Relaxed structures: amorphous Fe82B12Ta6

A learned potential made each cell by melting and quenching, and DFT then relaxed it at 0 K.

A cell of the glass, with its volume free (12 B, 82 Fe and 6 Ta atoms), relaxed in r2SCAN:
100
Lattice="10.4765 0 0 0 10.4765 0 0 0 10.4765" pbc="T T T"
Fe 6.722 4.617 0.001
Fe 1.852 7.569 0.05
Fe 9.565 1.098 0.328
Fe 9.176 3.694 0.339
Fe 0.941 9.975 0.263
Fe 7.31 2.186 0.602
B 3.839 7.514 0.748
Fe 9.728 8.356 0.718
Ta 5.615 0.36 0.846
Fe 0.786 5.092 0.859
Fe 8.639 5.942 0.939
Fe 3.007 1.193 1.083
Fe 3.037 5.498 1.188
Fe 4.945 3.445 1.451
Ta 0.979 2.68 1.649
Fe 5.456 6.163 1.714
Ta 7.269 8.059 1.755
Fe 8.105 0.087 2.048
Fe 7.496 4.14 2.118
Fe 2.519 9.366 2.077
Fe 0.793 7.086 2.241
Fe 4.795 8.759 2.16
Fe 0.126 0.049 2.412
Fe 9.061 2.208 2.543
B 9.26 6.945 2.533
Fe 9.833 4.726 2.816
B 3.892 4.969 2.852
Fe 6.497 1.966 2.962
Fe 4.25 0.906 3.085
Fe 3.244 7.102 3.089
Fe 3.197 3.008 3.256
Fe 1.722 4.949 3.401
Fe 9.025 8.727 3.512
Fe 5.758 4.567 3.551
Fe 7.678 6.151 3.625
Fe 6.434 9.818 3.598
Fe 1.827 0.758 3.875
Fe 1.103 8.78 3.95
Fe 0.421 2.745 4.245
Fe 5.585 7.329 4.196
Fe 3.851 9.414 4.391
Fe 9.639 0.557 4.539
Fe 9.95 6.645 4.491
Ta 8.192 3.602 4.597
B 5.296 0.642 4.853
Fe 5.42 2.792 4.949
Fe 3.922 5.241 4.885
Fe 7.318 1.166 5.032
B 0.117 4.728 5.023
B 7.982 9.667 5.052
Fe 1.716 6.593 5.251
Fe 2.06 3.891 5.646
Fe 7.652 7.659 5.667
Ta 3.288 1.417 5.801
Fe 6.279 5.39 5.818
Fe 9.882 8.938 5.813
Fe 3.79 7.594 5.907
Fe 1.879 9.435 5.999
Fe 5.951 9.414 5.973
B 8.979 1.925 6.128
Fe 8.794 5.47 6.194
Fe 10.074 3.486 6.653
Fe 8.275 0.178 6.917
Ta 0.617 1.05 6.867
Fe 5.641 1.191 7.003
Fe 4.625 3.444 6.979
Fe 7.304 2.992 7.06
Fe 0.714 5.388 7.2
Fe 3.516 5.623 7.224
Fe 3.856 9.656 7.214
B 7.537 6.48 7.477
Fe 5.643 7.38 7.514
B 0.44 9.116 7.524
Fe 9.563 7.36 7.597
Fe 1.696 7.46 7.695
Fe 2.337 3.259 7.896
Fe 7.624 8.684 8.075
Fe 6.162 4.91 8.193
Fe 9.267 2.202 8.509
Fe 8.707 4.865 8.546
Fe 1.968 9.792 8.631
Fe 3.653 1.181 8.71
B 3.993 4.261 8.746
Fe 5.614 9.874 8.706
Fe 9.71 10.145 8.835
Fe 7.271 1.072 8.929
Fe 3.714 7.764 8.855
B 7.5 3.225 9.173
Fe 0.48 3.776 9.236
B 0.385 8.414 9.202
Fe 2.243 5.467 9.256
Fe 5.358 2.767 9.393
Fe 1.325 1.498 9.524
Fe 10.353 6.335 9.577
Fe 7.435 6.831 9.582
Fe 4.699 5.823 9.851
Fe 5.632 8.15 10.317
Fe 3.571 9.618 10.342
Fe 7.774 9.666 10.273
Fe 2.979 3.352 10.403

A cell of the glass, with its volume free (12 B, 82 Fe and 6 Ta atoms), relaxed in r2SCAN:
100
Lattice="10.4943 0 0 0 10.4943 0 0 0 10.4943" pbc="T T T"
Fe 0.58 3.706 0.014
Fe 3.057 2.748 0.273
Fe 1.162 1.17 0.406
Ta 0.437 9.024 0.392
Fe 4.538 0.145 0.593
B 3.482 5.91 0.649
Fe 9.203 2.341 1.217
Ta 6.753 3.905 1.153
Fe 1.673 5.256 1.267
Fe 5.424 6.339 1.323
Ta 3.727 8.204 1.34
Fe 6.843 1.117 1.531
Fe 6.59 8.768 1.533
B 4.863 2.061 1.605
Fe 9.518 4.944 1.708
Fe 9.081 7.56 1.695
Fe 4.105 4.103 1.848
Fe 2.148 10.055 2.009
Fe 8.673 10.083 1.978
Fe 1.324 3.094 2.118
Fe 0.915 7.151 2.332
Fe 7.383 6.224 2.636
Fe 3.106 1.699 2.673
Fe 0.22 0.992 2.802
Fe 3.259 6.182 2.873
B 10.075 3.136 3.051
Fe 7.987 3.4 3.188
Ta 4.826 10.332 3.268
Fe 5.551 2.502 3.503
Fe 5.271 7.661 3.509
Fe 5.562 5.089 3.574
Fe 0.718 4.89 3.705
Fe 7.744 8.544 3.673
Fe 2.686 8.354 3.759
Ta 10.438 8.978 3.765
Fe 9.361 6.418 3.965
Fe 7.56 0.586 4.109
Fe 3.081 4.129 4.074
Fe 2.21 0.161 4.317
Fe 1.335 2.545 4.624
B 3.427 2.108 4.773
Fe 9.417 2.767 4.936
Fe 7.698 4.802 5.14
Fe 1.238 6.885 5.114
Fe 10.451 0.503 5.338
Fe 4.008 6.359 5.302
Fe 6.815 6.952 5.289
Fe 7.02 2.472 5.494
Fe 4.97 3.799 5.463
Fe 6.059 9.212 5.5
Fe 4.906 0.984 5.68
Fe 3.634 9.046 5.764
Fe 8.594 9.504 5.84
B 8.621 1.225 6.016
Fe 10.051 4.91 5.967
Fe 2.061 4.947 6.31
Fe 9.232 7.25 6.253
Fe 1.015 9.06 6.373
Fe 2.387 0.803 6.51
Fe 0.308 2.3 6.831
Fe 3.249 2.958 6.806
B 6.549 4.057 6.781
Fe 6.915 0.489 6.973
Fe 5.3 7.416 7.204
Fe 8.444 3.21 7.387
Fe 7.385 5.872 7.44
Fe 2.831 7.358 7.43
Fe 4.658 5.034 7.486
Fe 5.614 2.35 7.662
B 2.676 9.593 7.674
Fe 0.584 6.701 7.797
Fe 7.36 8.528 7.817
Fe 4.833 9.654 7.805
Fe 9.081 0.452 7.863
B 9.297 5.512 7.938
Fe 0.255 4.236 8.18
Fe 9.863 8.795 8.3
Fe 0.969 0.193 8.54
B 8.8 7.058 8.536
B 1.434 8.587 8.558
Fe 3.674 1.007 8.684
Fe 1.861 2.468 8.694
B 3.994 3.228 8.804
Fe 6.626 4.17 8.881
B 5.904 6.214 8.86
Ta 2.429 4.989 9.091
Fe 10.001 2.169 9.196
Fe 4.124 6.921 9.407
Fe 6.58 0.066 9.511
Fe 7.66 2.118 9.601
Fe 2.96 9.43 9.72
Fe 8.81 4.272 9.83
Fe 5.747 8.399 9.833
Fe 5.332 2.265 10.133
Fe 4.82 4.73 10.074
Fe 10.182 6.283 10.101
Fe 1.908 7.21 10.108
Fe 8.314 8.522 10.153
Fe 9.147 0.259 10.264
Fe 7.422 6.335 10.357

A cell of the glass, with its volume free (12 B, 82 Fe and 6 Ta atoms), relaxed in r2SCAN:
100
Lattice="10.4887 0 0 0 10.4887 0 0 0 10.4887" pbc="T T T"
Fe 3.349 2.781 0.087
Fe 3.831 5.792 0.059
Fe 1.217 0.813 0.287
B 7.776 8.07 0.285
Ta 9.047 10.066 0.366
Fe 7.392 1.643 0.459
Ta 1.234 6.455 0.547
Fe 0.834 3.422 0.682
Fe 5.725 3.637 0.662
Fe 5.76 7.508 0.824
Fe 7.786 5.904 0.898
B 4.867 9.5 0.984
Fe 5.141 1.169 1.312
Fe 8.845 3.577 1.492
Fe 9.461 7.66 1.517
Fe 3.05 10.374 1.533
Fe 2.677 4.634 1.821
Fe 6.873 9.442 1.845
Fe 10.025 1.369 1.908
Fe 3.415 7.321 1.943
Fe 5.503 5.46 2.093
B 7.954 0.975 2.235
Fe 2.348 1.998 2.36
Ta 0.979 9.188 2.382
Fe 9.99 5.461 2.479
Fe 6.916 3.07 2.668
B 7.695 4.984 2.755
Fe 4.745 9.575 3.042
B 4.083 1.088 3.229
Fe 0.405 3.143 3.189
Fe 4.569 3.164 3.202
Fe 1.313 6.757 3.269
Fe 6.306 0.882 3.515
B 9.905 7.676 3.54
Ta 8.868 9.782 3.531
Fe 7.923 6.876 3.559
Fe 5.436 7.384 3.566
B 2.665 3.76 3.652
Fe 3.611 5.673 3.849
Fe 0.509 0.786 4.055
Fe 8.73 1.878 4.083
Fe 3.069 8.081 4.191
Fe 8.888 4.262 4.405
Fe 6.194 5.216 4.387
Fe 2.725 10.413 4.371
Fe 1.199 4.713 4.628
Fe 6.741 9.055 4.584
Fe 2.472 2.229 4.925
Fe 0.608 8.828 4.918
Fe 6.598 3.056 5.001
Fe 10.156 6.419 5.181
Fe 4.756 1.518 5.32
B 6.776 6.982 5.341
Fe 4.063 4.141 5.649
Fe 4.76 9.493 5.613
Fe 0.108 2.539 5.748
Fe 8.647 8.141 5.672
Fe 7.109 0.71 5.831
Fe 1.972 6.543 5.9
Fe 4.591 6.953 5.883
Fe 9.348 0.18 6.088
B 10.101 4.524 6.225
Fe 1.109 0.324 6.379
Fe 2.526 8.747 6.417
Fe 8.264 5.672 6.469
Fe 8.421 2.918 6.607
B 1.913 2.147 6.817
Fe 1.707 4.128 6.899
Fe 3.292 0.54 6.998
Fe 6.014 5.326 6.979
Fe 6.544 8.066 7.128
Fe 6.075 2.817 7.239
Fe 0.155 8.484 7.267
Fe 5.56 0.457 7.591
Fe 3.429 5.621 7.619
B 8.8 7.366 7.606
Fe 3.722 2.722 7.833
Fe 0.02 6.015 7.85
Fe 4.252 8.915 7.978
Fe 8.346 9.313 8.093
Fe 10.154 3.659 8.223
Fe 7.864 1.186 8.439
Fe 10.214 0.284 8.513
Fe 1.922 9.833 8.543
Fe 2.093 7.293 8.634
Fe 1.551 1.967 8.758
Fe 5.084 6.926 8.847
Fe 4.92 4.37 8.99
Fe 7.453 6.709 9.084
Ta 7.585 3.895 9.243
Fe 1.98 4.541 9.31
Fe 5.585 1.97 9.438
Fe 9.623 7.671 9.549
Fe 3.724 0.443 9.601
Ta 6.26 9.594 9.654
Fe 9.605 2.172 10.021
Fe 9.726 5.143 10.176
B 5.991 5.603 10.344
Fe 3.532 8.432 10.275
Fe 1.027 8.923 10.404

A cell of the glass, with its volume free (12 B, 82 Fe and 6 Ta atoms), relaxed in r2SCAN:
100
Lattice="10.4739 0 0 0 10.4739 0 0 0 10.4739" pbc="T T T"
Fe 5.546 0.832 0.035
Ta 5.287 8.612 0.001
Fe 2.457 8.843 0.047
Fe 7.725 10.069 0.003
Fe 10.106 8.466 0.059
Fe 4.58 5.074 0.232
Fe 9.913 1.998 0.259
Fe 8.271 3.934 0.382
Fe 0.588 4.062 0.436
Fe 3.12 0.812 0.462
Fe 6.069 3.171 0.509
Fe 2.319 5.718 0.986
Fe 0.861 0.294 1.095
Fe 3.317 3.213 1.113
B 8.202 5.806 1.121
Fe 7.864 7.853 1.212
B 1.405 2.268 1.268
B 1.292 7.551 1.269
Fe 7.77 1.714 1.455
Fe 10.255 6.044 1.502
Fe 3.635 7.539 1.732
Fe 6.321 5.544 1.845
Fe 9.163 10.159 1.903
B 5.091 3.793 2.147
Fe 6.668 9.972 2.061
Fe 4.208 9.923 2.15
Fe 5.407 1.629 2.413
Fe 1.793 9.239 2.508
Fe 9.22 4.046 2.593
Fe 2.603 1.44 2.846
Fe 3.989 5.363 2.779
Fe 10.143 7.99 2.773
Ta 1.579 4.119 2.929
Fe 5.771 7.766 2.918
Fe 10.448 1.847 3.036
Fe 8.231 6.366 3.135
Fe 1.887 6.757 3.222
Fe 6.886 3.443 3.303
B 10.252 5.753 3.64
B 4.27 0.79 3.913
Fe 7.934 0.97 3.863
Fe 4.186 3.108 3.947
Fe 7.888 8.73 3.873
B 4.064 6.958 4.103
Fe 9.916 9.932 4.153
B 8.707 2.816 4.278
Fe 5.861 10.013 4.298
Fe 5.876 5.521 4.402
Fe 3.605 9.106 4.355
Fe 1.625 0.304 4.716
Fe 10.262 3.905 4.874
Fe 8.166 4.872 4.905
Fe 1.333 8.338 4.875
B 7.48 6.904 4.997
Fe 5.989 1.763 5.06
Fe 1.884 2.728 5.072
Fe 3.432 4.995 5.214
Fe 1.154 5.745 5.255
Fe 9.546 7.166 5.275
Fe 5.647 7.666 5.41
Fe 10.065 1.572 5.544
Fe 3.763 1.164 5.83
Fe 5.647 3.847 6.204
Ta 3.319 7.306 6.427
Fe 7.771 0.464 6.476
B 0.779 7.238 6.637
Fe 7.632 8.547 6.563
Ta 10.407 9.598 6.596
Fe 5.033 9.721 6.599
Ta 8.233 3.048 6.725
Fe 2.569 9.654 6.778
Fe 1.634 1.266 7.08
Fe 0.723 3.419 7.145
Fe 9.898 5.396 7.053
Fe 3.273 3.215 7.188
Ta 7.391 6.013 7.219
Fe 5.749 1.759 7.55
Fe 1.915 5.577 7.532
Fe 4.657 5.252 7.916
Fe 5.506 7.647 7.94
Fe 9.68 7.546 7.996
Fe 9.907 1.462 8.102
Fe 1.598 8.12 8.33
B 3.748 8.787 8.402
Fe 3.659 0.507 8.526
Fe 8.878 9.845 8.479
Fe 6.356 10.041 8.476
Fe 6.761 4.006 8.795
Fe 9.634 3.79 8.889
Fe 7.624 8.02 9.139
Fe 1.086 10.338 9.108
Fe 7.698 1.738 9.234
Fe 4.399 2.777 9.312
Fe 3.517 6.854 9.328
Fe 2.577 4.443 9.38
Fe 1.692 2.231 9.482
Fe 8.981 5.994 9.671
Fe 0.886 6.398 9.715
Fe 6.52 6.119 9.938
B 9.755 0.067 10.192
